Relaxed point defects in ZnMg2TeSe2 (Imm2)

Each is one defect in a periodic cell, named by the atoms that it adds and removes. Nearby atoms may have rearranged, and its site needn't be the most stable one. Unless it was free, the lattice is the bulk crystal's, which may come from another functional.

Se in place of one Mg atom (Mg15Se17Te8Zn8, charge -3, atomic moments summing to 0.7 μB), loosely relaxed in r2SCAN+rVV10:
48
Lattice="8.496 0 -6.0161 -8.496 0 -6.0161 0 12.6351 0" pbc="T T T"
Mg 0.071 8.256 -11.908
Se 2.076 4.31 -10.525
Se -2.048 8.43 -10.398
Se 2.077 8.425 -10.287
Se -2.948 4.629 -9.673
Mg -1.99 2.34 -9.315
Zn 2.247 6.218 -9.093
Mg 2.011 2.31 -9.015
Mg -2.123 10.434 -8.824
Mg 2.088 10.498 -8.807
Zn -2.126 6.631 -8.745
Se 4.055 1.996 -7.549
Se -4.087 2.089 -7.45
Se -0.076 2.115 -7.517
Te 4.348 6.293 -7.524
Se 4.298 10.477 -7.491
Te 0.108 6.357 -7.448
Se -4.247 10.631 -7.385
Te -4.341 6.549 -7.283
Se -0.023 10.634 -7.345
Zn 4.261 12.592 -6.221
Zn -4.207 0.101 -6.056
Zn -0.061 0.129 -6.021
Mg 4.479 3.983 -5.892
Mg 4.336 8.481 -5.852
Se 7.002 3.292 -5.82
Mg -4.25 4.125 -5.811
Mg -0.055 4.069 -5.82
Mg 0.078 8.571 -5.802
Mg -4.304 8.716 -5.669
Te 2.204 0 -4.642
Te 6.358 12.491 -4.605
Te -6.392 12.623 -4.553
Te -2.155 0.153 -4.451
Se 2.14 4.263 -4.522
Se -2.073 8.45 -4.404
Se 2.225 8.439 -4.404
Se -2.126 4.237 -4.325
Zn 2.151 6.317 -3.064
Zn -1.974 6.358 -3.031
Mg 2.331 2.275 -2.901
Mg -2.031 10.511 -2.882
Mg 2.137 10.494 -2.846
Mg -2.02 2.516 -2.309
Se 0.231 1.466 -1.863
Te 0.102 6.082 -1.531
Se 0.041 10.332 -1.38
Zn 0.018 12.495 -0.118

Te in place of one Zn atom (Mg16Se16Te9Zn7, charge +2), loosely relaxed in r2SCAN+rVV10:
48
Lattice="8.496 0 -6.0161 -8.496 0 -6.0161 0 12.6351 0" pbc="T T T"
Mg -0.006 4.327 -11.729
Mg -0.004 8.311 -11.737
Te -2.248 0.005 -10.432
Te 2.25 0.006 -10.417
Se -2.15 4.266 -10.387
Se 2.138 4.267 -10.388
Se -2.144 8.374 -10.389
Se 2.138 8.373 -10.388
Zn -2.15 6.32 -9.025
Zn 2.155 6.319 -9.024
Mg -2.103 2.341 -8.747
Mg 2.093 2.343 -8.746
Mg -2.101 10.301 -8.75
Mg 2.095 10.3 -8.749
Te -4.277 6.317 -7.53
Te 0.002 6.317 -7.547
Te 4.282 6.315 -7.53
Se -4.252 2.066 -7.386
Se -0.005 2.052 -7.352
Se 4.246 2.065 -7.39
Se -4.249 10.569 -7.385
Se -0.003 10.583 -7.353
Se 4.246 10.567 -7.387
Zn -4.131 0 -6.108
Zn 4.131 -0.001 -6.118
Zn 0.006 12.634 -6.008
Mg -4.267 4.136 -5.844
Mg -0.005 4.137 -5.837
Mg 4.257 4.134 -5.845
Mg -4.268 8.498 -5.845
Mg -0.004 8.497 -5.838
Mg 4.261 8.496 -5.846
Se -2.143 4.273 -4.444
Se 2.133 4.272 -4.445
Se -2.143 8.356 -4.448
Se 2.136 8.357 -4.449
Te -2.113 12.63 -4.441
Te 2.121 12.632 -4.44
Zn -2.152 6.317 -3.093
Zn 2.158 6.317 -3.094
Mg -2.19 2.292 -2.878
Mg 2.185 2.294 -2.874
Mg -2.193 10.334 -2.878
Mg 2.19 10.334 -2.876
Te 0.002 6.315 -1.601
Se -0.003 10.19 -1.456
Se -0.005 2.448 -1.445
Te 0.003 -0.001 -0.13

Mg in place of one Se atom (Mg17Se15Te8Zn8, charge +2), loosely relaxed in r2SCAN+rVV10:
48
Lattice="8.496 0 -6.0161 -8.496 0 -6.0161 0 12.6351 0" pbc="T T T"
Mg -0.135 4.029 -11.787
Mg -0.089 8.66 -11.813
Te -2.12 12.616 -10.488
Se -2.183 8.368 -10.385
Se 2.125 8.351 -10.437
Se -2.177 4.202 -10.322
Zn 2.141 5.874 -9.182
Zn -1.982 6.305 -9.132
Mg -2.171 2.148 -8.771
Mg -2.113 10.412 -8.814
Mg 2.13 10.408 -8.802
Mg 2.125 1.815 -8.544
Te 0.072 6.227 -7.569
Te 4.183 6.245 -7.547
Te -4.184 6.301 -7.451
Se 0.012 10.506 -7.384
Se 4.249 10.516 -7.385
Se -4.241 10.591 -7.409
Se -0.05 2.027 -7.337
Se 4.301 2.036 -7.338
Se -4.287 2.067 -7.321
Zn -4.204 12.616 -6.03
Zn -0.002 12.555 -6.012
Zn 4.272 12.566 -6.012
Zn 8.469 12.621 -6.02
Mg 0.017 4.075 -5.805
Mg 4.224 4.083 -5.8
Mg -6.379 6.169 -5.796
Mg 0.058 8.46 -5.847
Mg 4.195 8.479 -5.839
Mg -4.159 8.65 -5.801
Mg -4.166 4.025 -5.728
Te -6.363 12.61 -4.517
Te -2.112 12.602 -4.479
Te 2.136 12.619 -4.509
Se -2.063 8.354 -4.375
Se -2.084 4.193 -4.319
Se 2.119 4.225 -4.338
Se 2.124 8.352 -4.332
Zn -2.275 6.292 -3.122
Zn 2.131 6.289 -3.053
Mg -2.08 2.138 -2.769
Mg 2.128 2.166 -2.804
Mg -2.125 10.401 -2.804
Mg 2.125 10.43 -2.816
Te -0.062 6.321 -1.454
Se -0.002 10.599 -1.391
Se 0.037 2.06 -1.32

Mg in place of one Se atom (Mg17Se15Te8Zn8, charge +4), relaxed in r2SCAN+rVV10:
48
Lattice="8.496 0 -6.0161 -8.496 0 -6.0161 0 12.6351 0" pbc="T T T"
Mg -0.176 8.73 -11.777
Se 2.128 8.394 -10.417
Se -2.219 4.18 -10.302
Se -2.196 8.402 -10.325
Zn -1.908 6.312 -9.25
Mg -2.105 2.002 -8.905
Mg -2.138 10.444 -8.754
Mg 2.122 10.592 -8.818
Zn 2.133 6.887 -8.498
Mg 2.115 1.714 -8.434
Se -4.234 1.963 -7.471
Te -4.173 6.366 -7.451
Te -0.057 6.258 -7.44
Te 4.317 6.263 -7.433
Se 0.02 10.526 -7.412
Se 4.22 10.528 -7.408
Se -4.295 10.579 -7.415
Se -0.09 2.058 -7.33
Se 4.323 2.065 -7.336
Mg -3.537 3.967 -6.245
Mg 7.784 3.97 -6.244
Zn -4.217 12.6 -6.053
Zn -0.008 12.571 -6.038
Zn 4.261 12.58 -6.044
Mg -6.366 6.414 -5.947
Mg 0.024 8.562 -5.8
Mg 4.226 8.564 -5.796
Mg -4.067 8.731 -5.765
Mg 0.1 4.029 -5.731
Mg 4.147 4.034 -5.733
Te -6.371 0.077 -4.569
Te -2.13 12.503 -4.553
Te 6.38 12.508 -4.557
Te 2.128 12.628 -4.558
Se 2.124 8.366 -4.37
Se -2.032 4.177 -4.287
Se 2.124 4.242 -4.253
Se -2.05 8.397 -4.311
Zn -2.33 6.309 -3.228
Zn 2.133 6.341 -3.097
Mg -2.155 2 -2.888
Mg 2.12 10.446 -2.868
Mg 2.118 2.127 -2.825
Mg -2.12 10.437 -2.737
Se -0.025 1.962 -1.454
Te -0.064 6.369 -1.438
Se 0.038 10.576 -1.4
Zn -0.026 12.596 -0.039

Mg in place of one Se atom (Mg17Se15Te8Zn8, charge -2), loosely relaxed in r2SCAN+rVV10:
48
Lattice="8.496 0 -6.0161 -8.496 0 -6.0161 0 12.6351 0" pbc="T T T"
Mg 0.024 8.565 -11.891
Mg 0.154 4.401 -11.766
Te -2.031 0 -10.503
Se -2.128 8.392 -10.464
Se 2.158 8.509 -10.502
Mg 2.269 5.852 -9.979
Zn 0.482 4.203 -9.191
Mg 2.537 2.628 -9.064
Zn -2.164 6.315 -9.063
Mg -2.054 10.4 -8.863
Mg 2.158 10.496 -8.887
Mg -2.06 2.254 -8.839
Te 4.16 6.299 -7.719
Te 0.033 6.41 -7.596
Te -4.247 6.247 -7.473
Se -4.19 10.613 -7.451
Se 0.094 1.959 -7.421
Se -4.195 2.111 -7.392
Se 0.051 10.535 -7.392
Se 4.259 10.55 -7.386
Se 4.392 2.011 -7.349
Zn -4.226 0.042 -6.065
Mg 0.065 4.107 -5.996
Mg 4.171 4.148 -5.957
Zn -0.034 12.614 -6.03
Zn 4.33 12.606 -6.006
Mg 4.262 8.424 -5.938
Mg -4.244 8.558 -5.931
Mg 0.024 8.524 -5.813
Mg -4.448 3.999 -5.528
Te 2.159 0.024 -4.5
Te -6.32 0.135 -4.496
Se -2.013 4.256 -4.503
Se 6.231 4.272 -4.457
Se -2.138 8.464 -4.454
Te -2.126 0.037 -4.45
Se 2.108 4.273 -4.427
Se 2.177 8.392 -4.405
Zn -2.167 6.32 -3.172
Zn 2.153 6.319 -3.026
Mg -2.019 2.326 -2.808
Mg 2.18 2.263 -2.816
Mg 2.161 10.446 -2.844
Mg -2.12 10.45 -2.819
Te -0.067 6.435 -1.639
Se 0.028 10.645 -1.402
Se 0.091 2.234 -1.311
Zn 0.076 0.11 -0.054

Mg in place of one Se atom (Mg17Se15Te8Zn8, charge -4), relaxed in r2SCAN+rVV10:
48
Lattice="8.496 0 -6.0161 -8.496 0 -6.0161 0 12.6351 0" pbc="T T T"
Mg 0.07 8.437 -11.793
Mg -0.123 3.297 -11.47
Te -2.047 12.613 -10.537
Se -2.105 8.409 -10.398
Se 2.12 8.639 -10.302
Mg 2.089 2.842 -9.485
Zn 2.165 6.021 -9.413
Zn -2.101 6.325 -9
Mg -1.79 2.272 -8.897
Mg -2.059 10.446 -8.819
Mg 2.13 10.682 -8.837
Se -3.973 1.786 -7.641
Te 0.084 6.315 -7.546
Te 4.188 6.33 -7.513
Se -4.232 10.396 -7.458
Se 4.036 2.082 -7.386
Te -4.206 6.24 -7.418
Se 0.204 2.077 -7.349
Se 0.029 10.64 -7.319
Se 4.228 10.637 -7.312
Zn -4.235 12.486 -6.173
Zn 0.086 0.112 -5.898
Zn 4.181 0.128 -5.912
Mg -0.001 8.502 -5.868
Mg 0.109 4.1 -5.798
Mg 4.09 4.093 -5.816
Mg -4.327 8.452 -5.776
Mg 4.256 8.51 -5.842
Mg -6.343 4.89 -5.658
Mg -4.144 3.201 -5.455
Te -6.369 0.091 -4.671
Te -2.188 12.622 -4.522
Se -1.98 4.315 -4.384
Se 6.169 4.301 -4.394
Se -2.139 8.433 -4.412
Se 2.119 8.381 -4.386
Te 2.137 0.144 -4.286
Se 2.108 4.227 -4.194
Zn -2.135 6.36 -2.992
Mg -2.421 2.274 -2.862
Zn 2.128 6.344 -2.933
Mg 2.125 10.455 -2.878
Mg -2.185 10.448 -2.808
Mg 2.134 2.867 -1.881
Se -0.262 1.811 -1.582
Te -0.036 6.21 -1.399
Se -0.014 10.387 -1.444
Zn -0.008 12.48 -0.155

Mg in place of one Se atom (Mg17Se15Te8Zn8, charge +3, atomic moments summing to 0.3 μB), relaxed in r2SCAN+rVV10:
48
Lattice="8.496 0 -6.0161 -8.496 0 -6.0161 0 12.6351 0" pbc="T T T"
Mg -0.127 8.652 -11.805
Se 2.128 8.38 -10.446
Se -2.202 4.189 -10.309
Se -2.174 8.374 -10.345
Zn -2.003 6.304 -9.152
Mg -2.12 2.063 -8.853
Mg -2.124 10.418 -8.783
Mg 2.126 10.498 -8.802
Zn 2.137 6.663 -8.681
Mg 2.122 1.771 -8.526
Te -0.04 6.241 -7.459
Te -4.219 6.325 -7.45
Se -4.248 1.971 -7.427
Te 4.303 6.255 -7.443
Se 0.014 10.504 -7.397
Se 4.234 10.516 -7.391
Se -4.268 10.554 -7.41
Se -0.056 2.028 -7.344
Se 4.3 2.03 -7.34
Mg -3.834 3.971 -6.029
Mg 8.059 3.977 -6.044
Zn -4.206 12.578 -6.048
Zn 0 12.553 -6.035
Zn 4.259 12.561 -6.017
Mg 0.063 4.022 -5.76
Mg 4.181 4.027 -5.757
Mg 0.028 8.518 -5.799
Mg 4.223 8.531 -5.793
Mg -4.116 8.644 -5.796
Mg -6.369 6.057 -5.665
Te -6.365 0.004 -4.555
Te -2.12 12.539 -4.524
Te 6.387 12.547 -4.522
Te 2.124 12.599 -4.53
Se 2.124 8.342 -4.353
Se -2.049 4.181 -4.298
Se 2.121 4.218 -4.294
Se -2.071 8.364 -4.333
Zn -2.24 6.294 -3.135
Zn 2.129 6.3 -3.066
Mg -2.134 2.056 -2.84
Mg 2.121 2.129 -2.821
Mg -2.126 10.409 -2.768
Mg 2.122 10.412 -2.838
Se -0.006 1.973 -1.413
Te -0.021 6.337 -1.436
Se 0.016 10.556 -1.394
Zn -0.023 12.581 -0.032

Mg in place of one Se atom (Mg17Se15Te8Zn8, charge +1, atomic moments summing to 0.4 μB), relaxed in r2SCAN+rVV10:
48
Lattice="8.496 0 -6.0161 -8.496 0 -6.0161 0 12.6351 0" pbc="T T T"
Mg -0.109 8.741 -11.827
Mg -0.04 4.06 -11.72
Te 2.129 0.095 -10.474
Te -2.098 12.621 -10.491
Se -2.209 8.339 -10.396
Se -2.166 4.198 -10.33
Zn 2.148 4.881 -9.208
Zn -1.999 6.287 -9.076
Mg -2.105 10.405 -8.843
Mg 2.129 10.499 -8.787
Mg -2.163 2.159 -8.748
Mg 2.135 2.174 -8.634
Te 0.168 6.179 -7.69
Te 4.095 6.192 -7.671
Te -4.215 6.312 -7.387
Se 0 10.47 -7.373
Se 4.259 10.473 -7.372
Se -4.226 10.655 -7.44
Se -0.052 1.982 -7.316
Se 4.313 1.978 -7.31
Se -4.302 2.111 -7.311
Zn -8.48 0.034 -6.016
Zn -4.25 0.02 -6.004
Zn -0.015 12.531 -6.013
Zn 4.279 12.53 -6.006
Mg 0.085 8.375 -5.892
Mg 4.173 8.385 -5.883
Mg -0.002 4.083 -5.85
Mg 4.246 4.083 -5.848
Mg -4.14 8.726 -5.821
Mg -4.276 4.036 -5.645
Mg -6.384 6.344 -5.536
Se -6.37 8.626 -4.537
Te -2.132 12.616 -4.477
Te 2.13 12.608 -4.505
Se 2.121 4.242 -4.365
Se -2.036 8.335 -4.395
Se -2.1 4.194 -4.332
Se 2.127 8.33 -4.332
Zn -2.254 6.283 -3.076
Zn 2.139 6.277 -3.004
Mg 2.129 2.187 -2.826
Mg -2.139 10.398 -2.835
Mg 2.123 10.418 -2.817
Mg -2.089 2.156 -2.749
Te -0.032 6.343 -1.399
Se -0.024 10.661 -1.424
Se 0.05 2.116 -1.315

Mg in place of one Se atom (Mg17Se15Te8Zn8, charge -1, atomic moments summing to 0.3 μB), loosely relaxed in r2SCAN+rVV10:
48
Lattice="8.496 0 -6.0161 -8.496 0 -6.0161 0 12.6351 0" pbc="T T T"
Mg 0.04 8.577 -11.892
Mg 0.152 4.248 -11.786
Te -2.06 0.023 -10.554
Se -2.11 8.419 -10.466
Se 2.158 8.423 -10.479
Mg 2.316 5.811 -9.786
Zn 0.32 4.16 -9.161
Mg 2.419 2.571 -9.111
Zn -2.143 6.352 -9.087
Mg -2.105 2.229 -8.85
Mg -2.075 10.44 -8.881
Mg 2.16 10.454 -8.897
Te 4.203 6.313 -7.649
Te 0.064 6.392 -7.601
Te -4.214 6.292 -7.503
Se 0.09 2.027 -7.442
Se -4.206 2.133 -7.38
Se 4.33 2.058 -7.418
Se -4.191 10.612 -7.435
Se 0.042 10.562 -7.419
Se 4.264 10.568 -7.412
Zn -4.215 0.049 -6.078
Zn 4.296 0.007 -6.069
Zn 0.004 12.628 -6.047
Mg 0.031 4.126 -5.912
Mg 4.177 4.144 -5.94
Mg 4.263 8.476 -5.913
Mg -4.227 8.559 -5.896
Mg 0.018 8.56 -5.819
Mg -4.429 4.099 -5.609
Te -2.1 0.039 -4.489
Te 2.166 0.036 -4.521
Te -6.318 0.114 -4.509
Se -2.053 4.268 -4.461
Se 6.264 4.278 -4.457
Se 2.118 4.279 -4.419
Se -2.112 8.426 -4.417
Se 2.166 8.405 -4.411
Zn -2.117 6.308 -3.091
Zn 2.175 6.338 -3.042
Mg -2.035 2.3 -2.821
Mg 2.19 2.258 -2.831
Mg -2.105 10.452 -2.835
Mg 2.174 10.454 -2.85
Te 0.008 6.378 -1.562
Se 0.039 10.633 -1.414
Se 0.086 2.183 -1.349
Zn 0.075 0.08 -0.065

Mg in place of one Se atom (Mg17Se15Te8Zn8, charge -3, atomic moments summing to 0.3 μB), loosely relaxed in r2SCAN+rVV10:
48
Lattice="8.496 0 -6.0161 -8.496 0 -6.0161 0 12.6351 0" pbc="T T T"
Mg 0.027 8.508 -11.881
Mg 0.254 4.26 -11.706
Te -1.997 0.047 -10.499
Se 2.165 8.521 -10.49
Se -2.118 8.439 -10.439
Mg 2.258 5.877 -9.876
Zn 0.513 4.193 -9.151
Mg 2.547 2.657 -9.138
Zn -2.21 6.32 -9.079
Mg -1.847 2.422 -8.959
Mg -2.021 10.453 -8.854
Mg 2.168 10.515 -8.892
Te 4.157 6.382 -7.712
Se -4.061 2.115 -7.505
Te -4.29 6.241 -7.474
Te -0.054 6.416 -7.548
Se 4.358 2.017 -7.356
Se 0.075 10.547 -7.372
Se -4.168 10.596 -7.446
Se 4.25 10.581 -7.358
Se 0.139 1.908 -7.346
Zn -4.193 0.083 -6.128
Zn 4.336 0.007 -5.975
Mg 0.01 4.083 -5.993
Mg 4.074 4.189 -6.018
Zn 0.001 12.602 -5.953
Mg -4.235 8.541 -5.919
Mg 4.28 8.459 -5.909
Mg 0.001 8.522 -5.813
Mg -4.566 3.921 -5.585
Se 6.144 4.397 -4.584
Te -6.294 0.108 -4.545
Se -2.089 4.259 -4.518
Te -2.143 0.016 -4.441
Se 2.056 4.257 -4.426
Se 2.164 8.382 -4.41
Se -2.142 8.46 -4.426
Te 2.194 12.634 -4.431
Zn -2.161 6.298 -3.149
Zn 2.113 6.305 -3.031
Mg -2.068 2.324 -2.833
Mg 2.224 2.267 -2.791
Mg -2.14 10.44 -2.796
Mg 2.174 10.409 -2.821
Te -0.072 6.349 -1.594
Se 0.07 2.176 -1.381
Se 0.026 10.592 -1.402
Zn 0.084 0.083 -0.08

Mg in place of one Se atom (Mg17Se15Te8Zn8, charge -5, atomic moments summing to 0.3 μB), loosely relaxed in r2SCAN+rVV10:
48
Lattice="8.496 0 -6.0161 -8.496 0 -6.0161 0 12.6351 0" pbc="T T T"
Mg 0.098 8.461 -11.764
Mg -0.081 3.226 -11.477
Te -2.043 12.578 -10.538
Se -2.102 8.441 -10.42
Se 2.108 8.631 -10.237
Mg 2.096 2.881 -9.438
Zn 2.154 5.822 -9.338
Mg -1.718 2.264 -8.954
Zn -2.125 6.339 -9.026
Mg 2.119 10.731 -8.875
Mg -2.062 10.43 -8.81
Se -3.932 1.785 -7.679
Te 0.055 6.338 -7.523
Te 4.193 6.333 -7.496
Te -4.215 6.26 -7.414
Se -4.24 10.372 -7.448
Se 0.208 2.088 -7.317
Se 4.028 2.091 -7.348
Se 0.033 10.669 -7.327
Se 4.208 10.661 -7.326
Zn -4.208 12.489 -6.21
Zn 0.078 0.116 -5.884
Zn 4.188 0.127 -5.899
Mg -0.021 8.53 -5.872
Mg 4.261 8.526 -5.859
Mg 0.105 4.129 -5.786
Mg 4.11 4.113 -5.791
Mg -6.328 4.935 -5.697
Mg -4.367 8.43 -5.736
Mg -4.158 3.146 -5.452
Te -6.363 0.126 -4.718
Te -2.195 12.595 -4.519
Se -1.988 4.325 -4.388
Se 6.213 4.301 -4.415
Se -2.153 8.445 -4.412
Se 2.116 8.387 -4.404
Te 2.136 0.137 -4.282
Se 2.112 4.225 -4.189
Zn -2.119 6.365 -2.979
Mg -2.489 2.273 -2.907
Zn 2.129 6.346 -2.932
Mg 2.129 10.445 -2.881
Mg -2.194 10.433 -2.8
Mg 2.135 2.85 -1.867
Se -0.297 1.799 -1.629
Se -0.009 10.383 -1.452
Te -0.015 6.249 -1.376
Zn -0.025 12.487 -0.183

Mg in place of one Te atom (Mg17Se16Te7Zn8, charge +2), relaxed in r2SCAN+rVV10:
48
Lattice="8.496 0 -6.0161 -8.496 0 -6.0161 0 12.6351 0" pbc="T T T"
Zn 0.07 12.633 -11.973
Mg 0.014 4.129 -11.855
Mg 0.013 8.507 -11.855
Se 2.146 4.249 -10.436
Se -2.122 4.269 -10.445
Se -2.123 8.369 -10.446
Se 2.145 8.387 -10.434
Mg 0.29 0 -9.218
Zn -2.126 6.319 -9.089
Zn 2.159 6.317 -9.07
Mg -2.239 2.322 -8.85
Mg 2.243 2.283 -8.875
Mg 2.242 10.356 -8.877
Mg -2.243 10.316 -8.849
Te 0.014 6.314 -7.57
Te 4.278 6.318 -7.559
Se -0.008 2.01 -7.478
Te -4.23 6.318 -7.545
Se -0.012 10.627 -7.477
Se -4.304 2.101 -7.351
Se 4.282 2.077 -7.4
Se 4.281 10.559 -7.402
Se -4.309 10.538 -7.349
Zn -3.924 0.003 -6.311
Zn 4.123 0 -6.154
Zn -0.04 0 -5.933
Mg 4.241 4.147 -5.843
Mg -4.2 4.172 -5.802
Mg 0.029 4.151 -5.844
Mg -4.203 8.466 -5.803
Mg 0.028 8.481 -5.85
Mg 4.241 8.489 -5.846
Te 2.116 0.001 -4.496
Te 6.26 0.001 -4.466
Te -2.187 0.002 -4.443
Se -2.069 4.235 -4.392
Se 2.129 4.238 -4.4
Se -2.07 8.401 -4.397
Se 2.128 8.398 -4.405
Zn -2.076 6.319 -3.059
Zn 2.136 6.319 -3.066
Mg 2.085 2.23 -2.822
Mg -2.061 2.253 -2.778
Mg -2.062 10.382 -2.781
Mg 2.084 10.404 -2.825
Te 0.032 6.318 -1.52
Se 0.036 2.026 -1.296
Se 0.035 10.607 -1.299

Mg in place of one Te atom (Mg17Se16Te7Zn8, charge +4), relaxed in r2SCAN+rVV10:
48
Lattice="8.496 0 -6.0161 -8.496 0 -6.0161 0 12.6351 0" pbc="T T T"
Mg -0.005 4.163 -11.914
Mg -0.004 8.476 -11.912
Te -2.037 0 -10.482
Se 2.131 4.187 -10.515
Se 2.129 8.453 -10.51
Se -2.042 4.313 -10.419
Se -2.04 8.323 -10.416
Zn 2.165 6.319 -9.329
Zn -2.093 6.317 -9.018
Mg -2.187 2.381 -8.855
Mg -2.189 10.255 -8.851
Mg 0.136 12.631 -8.86
Mg 2.21 3.169 -8.252
Mg 2.213 9.451 -8.239
Te -4.249 6.319 -7.583
Te 0.111 6.319 -7.608
Te 4.199 6.322 -7.606
Se 0.029 2.03 -7.387
Se -4.262 2.097 -7.412
Se 4.313 2.113 -7.357
Se -4.265 10.54 -7.409
Se 4.311 10.526 -7.357
Se 0.03 10.601 -7.383
Zn -3.817 0.002 -6.417
Zn 4.021 0.003 -6.241
Mg -4.215 4.16 -5.874
Mg -4.219 8.477 -5.871
Mg 4.359 4.188 -5.78
Mg 4.364 8.453 -5.78
Zn 0.023 0 -5.74
Mg -0.027 4.26 -5.739
Mg -0.032 8.373 -5.738
Se 2.163 4.24 -4.481
Se 2.163 8.397 -4.489
Te -2.207 0.001 -4.44
Te 2.212 0 -4.437
Se -2.147 4.289 -4.424
Se -2.15 8.348 -4.423
Zn 2.161 6.32 -3.148
Zn -2.114 6.318 -3.037
Mg -2.13 2.311 -2.874
Mg 2.134 2.272 -2.869
Mg -2.131 10.327 -2.873
Mg 2.135 10.361 -2.871
Te 0.052 6.32 -1.6
Se 0.004 2.111 -1.44
Se 0.005 10.525 -1.441
Zn -0.436 0 -0.514

Mg in place of one Te atom (Mg17Se16Te7Zn8, charge -2), relaxed in r2SCAN+rVV10:
48
Lattice="8.496 0 -6.0161 -8.496 0 -6.0161 0 12.6351 0" pbc="T T T"
Mg -0.026 4.149 -11.845
Mg 0.029 8.487 -11.838
Te -1.88 0.037 -10.573
Se -2.165 4.257 -10.404
Se -2.092 8.289 -10.397
Se 2.054 4.038 -10.334
Se 2.007 8.262 -10.255
Zn 2.014 6.14 -9.051
Mg 2.03 1.677 -8.989
Mg -1.967 10.413 -8.959
Mg -2.091 2.195 -8.863
Zn -2.289 6.269 -8.946
Mg 2.228 10.367 -8.669
Se -4.141 10.519 -7.706
Se -4.255 2.206 -7.528
Te -0.105 6.276 -7.466
Te 4.169 6.277 -7.501
Se 4.172 2.013 -7.368
Te -4.347 6.507 -7.38
Se -0.03 2.032 -7.346
Se 0.01 10.563 -7.317
Se 4.352 10.497 -7.168
Zn -4.959 12.632 -6.601
Zn -0.171 -0.001 -5.955
Zn 4.339 0.002 -5.945
Mg -7.779 0.184 -5.942
Mg -4.364 4.186 -5.87
Mg -0.093 4.077 -5.804
Mg 4.215 4.056 -5.843
Mg -0.166 8.512 -5.793
Mg 4.24 8.426 -5.72
Mg -4.551 9.743 -5.253
Te -2.417 0.017 -4.513
Te 2.079 0 -4.488
Se -2.23 4.266 -4.377
Se 2.076 4.293 -4.441
Se 2.021 8.329 -4.434
Zn -5.697 12.137 -4.381
Se -2.288 8.533 -4.34
Zn -2.246 6.394 -3.082
Zn 2.147 6.304 -2.989
Mg 2.091 2.286 -2.883
Mg 2.123 10.346 -2.865
Mg -2.213 2.193 -2.809
Mg -2.064 10.523 -2.695
Te -0.074 6.328 -1.553
Se -0.02 2.176 -1.447
Se 0.112 10.58 -1.292

Mg in place of one Te atom (Mg17Se16Te7Zn8, charge -4), loosely relaxed in r2SCAN+rVV10:
48
Lattice="8.496 0 -6.0161 -8.496 0 -6.0161 0 12.6351 0" pbc="T T T"
Mg 0.063 8.485 -11.909
Mg 0.364 2.948 -11.353
Se -1.921 4.219 -10.487
Se -2.061 8.344 -10.385
Se 2.143 8.594 -10.372
Se 2.198 4.508 -10.273
Mg 0.344 0.329 -9.997
Mg 2.237 10.996 -9.155
Zn -2.076 6.229 -9.083
Zn 2.167 6.566 -9.02
Mg -2.069 2.195 -8.904
Mg 2.26 2.248 -8.922
Mg -2.24 10.309 -8.678
Se -4.179 2.103 -7.551
Te -4.197 6.185 -7.503
Te 0.023 6.344 -7.47
Te 4.326 6.398 -7.48
Se 4.231 10.577 -7.455
Se 0.007 10.549 -7.415
Se 0.037 2.056 -7.306
Se 4.318 2.119 -7.312
Se -4.329 10.43 -7.323
Zn -7.416 12.628 -6.513
Zn 4.141 12.623 -6.09
Zn -0.193 12.569 -5.97
Mg -4.265 8.428 -5.858
Mg -4.342 3.854 -5.769
Mg -0.012 4.096 -5.786
Mg 4.405 4.167 -5.805
Mg -0.012 8.575 -5.815
Mg 4.321 8.602 -5.817
Zn -5.719 0.763 -4.955
Te -2.416 12.571 -4.648
Se 2.202 4.318 -4.488
Te 2.035 12.615 -4.534
Se -2.157 4.258 -4.395
Se -2.124 8.354 -4.369
Se 2.162 8.364 -4.432
Te 6.142 12.426 -4.41
Mg -2.18 2.089 -2.963
Zn -1.99 6.308 -2.975
Zn 2.137 6.322 -2.994
Mg 2.245 2.279 -2.918
Mg -2.117 10.507 -2.896
Mg 2.181 10.368 -2.82
Se 0.022 2.089 -1.741
Se -0.005 10.471 -1.487
Te 0.083 6.163 -1.417

Mg in place of one Te atom (Mg17Se16Te7Zn8, charge +3, atomic moments summing to 0.3 μB), relaxed in r2SCAN+rVV10:
48
Lattice="8.496 0 -6.0161 -8.496 0 -6.0161 0 12.6351 0" pbc="T T T"
Mg -0.008 4.159 -11.868
Mg -0.008 8.477 -11.867
Te -2.174 0 -10.455
Se 2.138 4.249 -10.478
Se 2.137 8.388 -10.475
Se -2.098 4.288 -10.429
Se -2.099 8.349 -10.429
Mg 0.325 -0.001 -9.161
Zn -2.109 6.318 -9.056
Zn 2.167 6.318 -9.137
Mg -2.221 2.359 -8.842
Mg -2.224 10.277 -8.84
Mg 2.226 2.634 -8.595
Mg 2.225 10.004 -8.593
Te -4.237 6.32 -7.559
Te 0.052 6.317 -7.582
Te 4.261 6.319 -7.574
Se -0.008 2.004 -7.443
Se -4.286 2.096 -7.367
Se 4.328 2.092 -7.357
Se -4.288 10.541 -7.365
Se 4.328 10.547 -7.358
Se -0.01 10.631 -7.441
Zn -3.843 0.001 -6.358
Zn 4.108 0.002 -6.162
Zn -0.009 0 -5.873
Mg -4.203 4.17 -5.834
Mg 0.017 4.195 -5.807
Mg 4.28 4.178 -5.809
Mg 0.015 8.439 -5.81
Mg -4.206 8.467 -5.832
Mg 4.28 8.46 -5.81
Te 2.153 0 -4.482
Te -2.175 0.001 -4.437
Se 2.14 4.237 -4.416
Se -2.096 4.264 -4.417
Se -2.097 8.371 -4.418
Se 2.139 8.397 -4.42
Zn -2.089 6.317 -3.051
Zn 2.146 6.318 -3.086
Mg 2.117 2.237 -2.841
Mg -2.084 2.292 -2.836
Mg -2.085 10.343 -2.837
Mg 2.116 10.396 -2.843
Te 0.035 6.319 -1.549
Se 0.02 2.085 -1.36
Se 0.02 10.549 -1.361
Zn -0.339 12.634 -0.296
